Relaxed structures: Fm-3m Ag(111) on P6422 TaSi2(0001)

3 cells of Ag(111) on 1 of TaSi2(0001), with [11-2] along [11-20]; the film is strained by −4.7% and −4.7% in the plane and +3.9% along its normal. The learned potential PET-MAD placed the film on the substrate, for up to three pairs of terminations. DFT then relaxed up to 6 Å on each side of the interface, with the rest of the substrate held and the rest of the film rigid, and the same atoms of each slab alone.

The interface (Ag15Si12Ta6), relaxed in r2SCAN+rVV10:
33
Lattice="4.7672 0 0 -2.3836 4.1285 0 0 0 38.4" pbc="T T F"
Si 3.607 0.728 7.677
Si -1.228 3.403 7.677
Ta 1.193 2.064 7.785
Ta 2.383 0 9.878
Si -0.001 1.307 9.881
Si 2.387 2.818 9.881
Si 1.14 0.665 12.048
Ta -1.192 2.064 12.044
Si 1.243 3.466 12.046
Si 3.628 0.67 14.239
Ta 1.197 2.065 14.225
Si -1.237 3.466 14.237
Ta 2.385 0.02 16.435
Si 0.004 1.301 16.413
Si 2.378 2.849 16.415
Ta 3.567 2.055 18.497
Si 1.154 0.744 18.69
Si 1.206 3.343 18.683
Ag 4.415 0.505 20.956
Ag 2.034 1.882 21.042
Ag -0.345 3.286 21.013
Ag 1.248 0.535 23.45
Ag 3.643 1.913 23.417
Ag 1.258 3.29 23.442
Ag 2.861 0.565 25.881
Ag 0.477 1.941 25.881
Ag -1.906 3.317 25.881
Ag -0.315 0.562 28.316
Ag 2.069 1.938 28.316
Ag -0.315 3.314 28.316
Ag 1.273 0.562 30.782
Ag -1.11 1.938 30.782
Ag 1.273 3.314 30.782

The strained slab of Fm-3m Ag(111) alone (Ag15), relaxed in r2SCAN+rVV10:
15
Lattice="4.7672 0 0 -2.3836 4.1285 0 0 0 23.04" pbc="T T F"
Ag 4.429 0.532 6.618
Ag 2.045 1.908 6.618
Ag -0.338 3.285 6.618
Ag 1.252 0.531 9.085
Ag 3.636 1.908 9.085
Ag 1.252 3.284 9.085
Ag 2.842 0.532 11.52
Ag 0.458 1.908 11.52
Ag 2.842 3.285 11.52
Ag 4.433 0.529 13.955
Ag 2.049 1.905 13.955
Ag -0.334 3.281 13.955
Ag 1.254 0.529 16.422
Ag 3.638 1.906 16.422
Ag 1.254 3.282 16.422
